Relaxed crystal structures

Zr2NiSi (P21/m), relaxed in r2SCAN:
{"group": "P2_1/m", "cell": {"a": 5.374, "b": 3.695, "c": 7.537, "beta": 110.97}, "sites": [["Zr", "2e", 0.2109, 0.25, 0.4368], ["Zr", "2e", 0.2132, 0.25, 0.9178], ["Ni", "2e", 0.6429, 0.25, 0.2928], ["Si", "2e", 0.6504, 0.25, 0.7893]]}

Zr2NiSi (Amm2), relaxed in r2SCAN:
{"group": "Amm2", "cell": {"a": 3.759, "b": 3.72, "c": 9.984}, "sites": [["Zr", "2a", 0, 0, 0.149], ["Zr", "2b", 0.5, 0, 0.8588], ["Ni", "2a", 0, 0, 0.4305], ["Si", "2b", 0.5, 0, 0.5747]]}
